Relaxed surfaces of Cu3Sb2Te3 (Pmmn)

Miller indices refer to the conventional cell with roughly a = 17.0 Å, b = 4.3 Å, c = 6.0 Å. A slab's termination, or an adsorbate's site, needn't be the most stable one. Unless it was free, the lattice is the bulk crystal's, which may come from another functional.

A (401) slab (18 Cu, 12 Sb and 18 Te atoms), relaxed in r2SCAN with the first 24 atoms held:
48
Lattice="4.2741 0 0 0 29.5915 0 0 0 22.7164" pbc="T T F"
Sb 1.069 26.711 5.862
Te 3.206 0.775 6.039
Sb 1.069 11.29 5.982
Te 1.069 4.357 6.252
Te 3.206 7.969 6.33
Cu 1.069 1.923 6.817
Cu 3.206 15.41 6.848
Cu 3.206 22.989 6.917
Cu 3.206 5.498 6.954
Sb 3.206 12.892 6.959
Te 1.069 16.732 6.954
Cu 1.069 19.244 7.039
Cu 1.069 8.992 7.123
Te 3.206 20.523 7.056
Te 1.069 24.23 7.216
Sb 3.206 27.911 7.387
Sb 1.069 1.927 9.368
Te 3.206 5.692 9.525
Te 1.069 9.281 9.637
Cu 3.206 20.668 9.625
Te 3.206 12.913 9.778
Sb 1.069 16.441 9.769
Cu 1.069 24.287 9.784
Cu 3.206 27.863 9.914
Cu 1.069 6.847 10.316
Cu 3.206 10.396 10.447
Sb 3.206 18.306 10.398
Te 1.069 21.808 10.432
Te 3.206 25.414 10.606
Cu 1.069 14.024 10.661
Te 1.069 29.018 10.701
Sb 3.206 3.177 10.867
Sb 1.069 6.792 12.84
Te 3.206 10.476 13.009
Cu 3.206 15.465 13.143
Cu 3.206 25.718 13.114
Te 1.069 14.185 13.214
Te 3.206 17.978 13.215
Cu 1.069 11.718 13.301
Cu 1.069 19.294 13.348
Sb 1.069 21.81 13.251
Cu 1.069 29.203 13.274
Cu 3.206 3.189 13.419
Te 1.069 26.736 13.911
Te 3.206 0.753 13.975
Te 1.069 4.339 14.192
Sb 3.206 23.408 14.233
Sb 3.206 7.996 14.363

A (401) slab with F added as an adsorbate (36 Cu, 1 F, 24 Sb and 36 Te atoms), relaxed in r2SCAN with the first 48 atoms held:
97
Lattice="8.5481 0 0 0 29.5915 0 0 0 22.7164" pbc="T T F"
Sb 1.069 26.711 5.862
Sb 5.343 26.711 5.862
Te 3.206 0.775 6.039
Te 7.48 0.775 6.039
Sb 1.069 11.29 5.982
Sb 5.343 11.29 5.982
Te 1.069 4.357 6.252
Te 5.343 4.357 6.252
Te 3.206 7.969 6.33
Te 7.48 7.969 6.33
Cu 1.069 1.923 6.817
Cu 5.343 1.923 6.817
Cu 3.206 15.41 6.848
Cu 7.48 15.41 6.848
Cu 3.206 22.989 6.917
Cu 7.48 22.989 6.917
Cu 3.206 5.498 6.954
Cu 7.48 5.498 6.954
Sb 3.206 12.892 6.959
Sb 7.48 12.892 6.959
Te 1.069 16.732 6.954
Te 5.343 16.732 6.954
Cu 1.069 19.244 7.039
Cu 5.343 19.244 7.039
Cu 1.069 8.992 7.123
Cu 5.343 8.992 7.123
Te 3.206 20.523 7.056
Te 7.48 20.523 7.056
Te 1.069 24.23 7.216
Te 5.343 24.23 7.216
Sb 3.206 27.911 7.387
Sb 7.48 27.911 7.387
Sb 1.069 1.927 9.368
Sb 5.343 1.927 9.368
Te 3.206 5.692 9.525
Te 7.48 5.692 9.525
Te 1.069 9.281 9.637
Te 5.343 9.281 9.637
Cu 3.206 20.668 9.625
Cu 7.48 20.668 9.625
Te 3.206 12.913 9.778
Te 7.48 12.913 9.778
Sb 1.069 16.441 9.769
Sb 5.343 16.441 9.769
Cu 1.069 24.287 9.784
Cu 5.343 24.287 9.784
Cu 3.206 27.863 9.914
Cu 7.48 27.863 9.914
Cu 1.069 6.846 10.319
Cu 5.342 6.846 10.319
Cu 3.206 10.389 10.441
Cu 7.48 10.389 10.442
Sb 3.206 18.305 10.4
Sb 7.48 18.306 10.396
Te 1.062 21.8 10.455
Te 5.349 21.8 10.455
Te 3.206 25.424 10.604
Te 7.48 25.406 10.609
Cu 1.069 14.022 10.666
Cu 5.343 14.022 10.666
Te 1.068 29.018 10.707
Te 5.343 29.018 10.707
Sb 3.206 3.178 10.866
Sb 7.48 3.18 10.865
Sb 1.069 6.806 12.843
Sb 5.342 6.806 12.843
Te 3.206 10.472 13.007
Te 7.48 10.473 13.007
Cu 3.206 15.435 13.144
Cu 7.48 15.421 13.135
Cu 7.48 25.691 13.121
Cu 3.206 25.951 13.103
Te 1.072 14.173 13.225
Te 5.339 14.173 13.225
Te 3.206 17.944 13.217
Te 7.48 17.933 13.213
Cu 1.069 11.704 13.299
Cu 5.342 11.704 13.299
Sb 0.985 21.735 13.266
Sb 5.426 21.735 13.266
Cu 1.066 29.249 13.278
Cu 5.345 29.249 13.278
Cu 3.206 3.224 13.417
Cu 7.48 3.228 13.414
Cu 1.065 19.225 13.374
Cu 5.347 19.225 13.374
Sb 3.206 23.519 13.79
Te 3.206 0.787 13.982
Te 7.48 0.794 13.979
Te 1.024 26.788 13.953
Te 5.387 26.788 13.953
Te 1.07 4.359 14.202
Te 5.341 4.359 14.202
Sb 7.48 23.406 14.278
Sb 3.206 8.003 14.371
Sb 7.48 8.003 14.37
F 3.206 23.125 15.691

A (401) slab with F added as an adsorbate (36 Cu, 1 F, 24 Sb and 36 Te atoms), relaxed in r2SCAN with the first 48 atoms held:
97
Lattice="8.5481 0 0 0 29.5915 0 0 0 22.7164" pbc="T T F"
Sb 1.069 26.711 5.862
Sb 5.343 26.711 5.862
Te 3.206 0.775 6.039
Te 7.48 0.775 6.039
Sb 1.069 11.29 5.982
Sb 5.343 11.29 5.982
Te 1.069 4.357 6.252
Te 5.343 4.357 6.252
Te 3.206 7.969 6.33
Te 7.48 7.969 6.33
Cu 1.069 1.923 6.817
Cu 5.343 1.923 6.817
Cu 3.206 15.41 6.848
Cu 7.48 15.41 6.848
Cu 3.206 22.989 6.917
Cu 7.48 22.989 6.917
Cu 3.206 5.498 6.954
Cu 7.48 5.498 6.954
Sb 3.206 12.892 6.959
Sb 7.48 12.892 6.959
Te 1.069 16.732 6.954
Te 5.343 16.732 6.954
Cu 1.069 19.244 7.039
Cu 5.343 19.244 7.039
Cu 1.069 8.992 7.123
Cu 5.343 8.992 7.123
Te 3.206 20.523 7.056
Te 7.48 20.523 7.056
Te 1.069 24.23 7.216
Te 5.343 24.23 7.216
Sb 3.206 27.911 7.387
Sb 7.48 27.911 7.387
Sb 1.069 1.927 9.368
Sb 5.343 1.927 9.368
Te 3.206 5.692 9.525
Te 7.48 5.692 9.525
Te 1.069 9.281 9.637
Te 5.343 9.281 9.637
Cu 3.206 20.668 9.625
Cu 7.48 20.668 9.625
Te 3.206 12.913 9.778
Te 7.48 12.913 9.778
Sb 1.069 16.441 9.769
Sb 5.343 16.441 9.769
Cu 1.069 24.287 9.784
Cu 5.343 24.287 9.784
Cu 3.206 27.863 9.914
Cu 7.48 27.863 9.914
Cu 1.07 6.842 10.346
Cu 5.355 6.843 10.3
Cu 7.479 10.388 10.445
Sb 3.205 18.309 10.406
Sb 7.479 18.309 10.406
Te 1.068 21.802 10.43
Te 5.342 21.803 10.43
Cu 3.205 10.382 10.451
Te 3.206 25.399 10.598
Te 7.48 25.4 10.599
Cu 1.069 14.023 10.664
Cu 5.342 14.023 10.661
Te 1.068 29.025 10.708
Te 5.343 29.023 10.712
Sb 3.207 3.185 10.868
Sb 7.48 3.187 10.866
Sb 5.201 6.959 12.808
Sb 1.025 6.878 12.877
Te 3.184 10.534 13.014
Te 7.474 10.521 13.002
Cu 3.195 25.802 13.09
Cu 7.471 25.796 13.093
Te 5.328 14.241 13.213
Te 1.051 14.257 13.214
Cu 3.193 15.511 13.176
Cu 7.459 15.515 13.175
Te 3.198 18.025 13.228
Te 7.47 18.028 13.228
Sb 1.061 21.854 13.245
Sb 5.335 21.856 13.245
Cu 1.052 11.785 13.308
Cu 5.334 11.763 13.262
Cu 1.062 29.282 13.278
Cu 5.33 29.277 13.278
Cu 7.496 3.242 13.411
Cu 3.2 3.277 13.417
Cu 1.061 19.337 13.353
Cu 5.333 19.34 13.352
Te 1.059 26.811 13.914
Te 5.334 26.808 13.917
Te 3.198 0.833 13.957
Te 7.468 0.81 13.98
Te 5.353 4.47 14.055
Te 1.06 4.411 14.197
Sb 3.197 23.487 14.179
Sb 7.472 23.482 14.182
Sb 7.372 8.026 14.326
Sb 2.888 8.234 14.63
F 1.325 9.152 15.506

A (401) slab with F added as an adsorbate (36 Cu, 1 F, 24 Sb and 36 Te atoms), relaxed in r2SCAN with the first 48 atoms held:
97
Lattice="8.5481 0 0 0 29.5915 0 0 0 22.7164" pbc="T T F"
Sb 1.069 26.711 5.862
Sb 5.343 26.711 5.862
Te 3.206 0.775 6.039
Te 7.48 0.775 6.039
Sb 1.069 11.29 5.982
Sb 5.343 11.29 5.982
Te 1.069 4.357 6.252
Te 5.343 4.357 6.252
Te 3.206 7.969 6.33
Te 7.48 7.969 6.33
Cu 1.069 1.923 6.817
Cu 5.343 1.923 6.817
Cu 3.206 15.41 6.848
Cu 7.48 15.41 6.848
Cu 3.206 22.989 6.917
Cu 7.48 22.989 6.917
Cu 3.206 5.498 6.954
Cu 7.48 5.498 6.954
Sb 3.206 12.892 6.959
Sb 7.48 12.892 6.959
Te 1.069 16.732 6.954
Te 5.343 16.732 6.954
Cu 1.069 19.244 7.039
Cu 5.343 19.244 7.039
Cu 1.069 8.992 7.123
Cu 5.343 8.992 7.123
Te 3.206 20.523 7.056
Te 7.48 20.523 7.056
Te 1.069 24.23 7.216
Te 5.343 24.23 7.216
Sb 3.206 27.911 7.387
Sb 7.48 27.911 7.387
Sb 1.069 1.927 9.368
Sb 5.343 1.927 9.368
Te 3.206 5.692 9.525
Te 7.48 5.692 9.525
Te 1.069 9.281 9.637
Te 5.343 9.281 9.637
Cu 3.206 20.668 9.625
Cu 7.48 20.668 9.625
Te 3.206 12.913 9.778
Te 7.48 12.913 9.778
Sb 1.069 16.441 9.769
Sb 5.343 16.441 9.769
Cu 1.069 24.287 9.784
Cu 5.343 24.287 9.784
Cu 3.206 27.863 9.914
Cu 7.48 27.863 9.914
Cu 1.07 6.845 10.32
Cu 5.341 6.844 10.321
Cu 3.205 10.389 10.444
Cu 7.479 10.39 10.444
Sb 3.212 18.303 10.397
Sb 7.471 18.299 10.396
Te 1.091 21.743 10.427
Te 5.345 21.779 10.45
Te 3.213 25.407 10.607
Te 7.464 25.419 10.63
Cu 1.068 14.022 10.659
Cu 5.343 14.023 10.663
Te 1.068 29.029 10.71
Te 5.339 29.036 10.705
Sb 7.48 3.19 10.844
Sb 3.204 3.189 10.87
Sb 1.057 6.852 12.843
Sb 5.334 6.859 12.845
Te 3.182 10.525 13.004
Te 7.474 10.531 13.003
Sb 1.035 22.795 12.998
Cu 7.439 15.489 13.138
Cu 3.233 25.773 13.118
Te 5.312 14.213 13.219
Te 1.056 14.267 13.209
Cu 3.204 15.529 13.168
Te 3.229 18.041 13.211
Te 7.38 17.996 13.198
Sb 5.708 21.997 13.209
Cu 5.326 11.745 13.295
Cu 1.056 11.793 13.288
Cu 1.026 19.136 13.338
Cu 5.313 19.486 13.273
Cu 1.019 29.31 13.305
Cu 5.346 29.41 13.278
Cu 3.185 3.269 13.418
Cu 7.459 3.323 13.376
Sb 7.331 25.25 13.486
Cu 7.437 28.019 13.584
Te 3.159 0.838 14.007
F 0.818 21.028 14.002
Te 7.475 0.931 14.211
Te 1.054 4.409 14.203
Te 5.317 4.413 14.2
Sb 3.509 23.422 14.185
Te 1.108 26.842 14.219
Te 5.155 27.006 14.298
Sb 3.19 8.055 14.368
Sb 7.474 8.061 14.368

A (401) slab (36 Cu, 24 Sb and 36 Te atoms), relaxed in r2SCAN with the first 48 atoms held:
96
Lattice="8.5481 0 0 0 29.5915 0 0 0 22.7164" pbc="T T F"
Sb 1.069 26.711 5.862
Sb 5.343 26.711 5.862
Te 3.206 0.775 6.039
Te 7.48 0.775 6.039
Sb 1.069 11.29 5.982
Sb 5.343 11.29 5.982
Te 1.069 4.357 6.252
Te 5.343 4.357 6.252
Te 3.206 7.969 6.33
Te 7.48 7.969 6.33
Cu 1.069 1.923 6.817
Cu 5.343 1.923 6.817
Cu 3.206 15.41 6.848
Cu 7.48 15.41 6.848
Cu 3.206 22.989 6.917
Cu 7.48 22.989 6.917
Cu 3.206 5.498 6.954
Cu 7.48 5.498 6.954
Sb 3.206 12.892 6.959
Sb 7.48 12.892 6.959
Te 1.069 16.732 6.954
Te 5.343 16.732 6.954
Cu 1.069 19.244 7.039
Cu 5.343 19.244 7.039
Cu 1.069 8.992 7.123
Cu 5.343 8.992 7.123
Te 3.206 20.523 7.056
Te 7.48 20.523 7.056
Te 1.069 24.23 7.216
Te 5.343 24.23 7.216
Sb 3.206 27.911 7.387
Sb 7.48 27.911 7.387
Sb 1.069 1.927 9.368
Sb 5.343 1.927 9.368
Te 3.206 5.692 9.525
Te 7.48 5.692 9.525
Te 1.069 9.281 9.637
Te 5.343 9.281 9.637
Cu 3.206 20.668 9.625
Cu 7.48 20.668 9.625
Te 3.206 12.913 9.778
Te 7.48 12.913 9.778
Sb 1.069 16.441 9.769
Sb 5.343 16.441 9.769
Cu 1.069 24.287 9.784
Cu 5.343 24.287 9.784
Cu 3.206 27.863 9.914
Cu 7.48 27.863 9.914
Cu 1.068 6.846 10.318
Cu 5.343 6.846 10.318
Cu 3.206 10.389 10.444
Cu 7.48 10.389 10.444
Sb 3.206 18.309 10.402
Sb 7.48 18.309 10.404
Te 1.069 21.803 10.429
Te 5.342 21.803 10.429
Te 3.206 25.398 10.598
Te 7.48 25.395 10.598
Cu 1.068 14.022 10.658
Cu 5.343 14.022 10.658
Te 1.068 29.022 10.708
Te 5.343 29.022 10.708
Sb 3.206 3.18 10.868
Sb 7.48 3.18 10.868
Sb 1.068 6.833 12.842
Sb 5.343 6.833 12.842
Te 3.206 10.512 13.005
Te 7.48 10.513 13.005
Cu 3.206 25.798 13.091
Cu 7.48 25.803 13.088
Te 1.067 14.231 13.212
Te 5.344 14.231 13.212
Cu 3.206 15.501 13.156
Cu 7.48 15.505 13.163
Te 3.206 18.018 13.225
Te 7.48 18.021 13.228
Sb 1.07 21.856 13.242
Sb 5.341 21.856 13.242
Cu 1.069 11.759 13.289
Cu 5.342 11.759 13.289
Cu 1.069 19.335 13.347
Cu 5.342 19.335 13.347
Cu 1.069 29.266 13.273
Cu 5.343 29.266 13.273
Cu 3.206 3.244 13.416
Cu 7.48 3.245 13.416
Te 1.069 26.801 13.931
Te 5.342 26.801 13.931
Te 3.206 0.807 13.974
Te 7.48 0.807 13.972
Te 1.068 4.383 14.197
Te 5.343 4.383 14.197
Sb 3.206 23.49 14.183
Sb 7.48 23.49 14.175
Sb 3.206 8.039 14.365
Sb 7.48 8.039 14.365
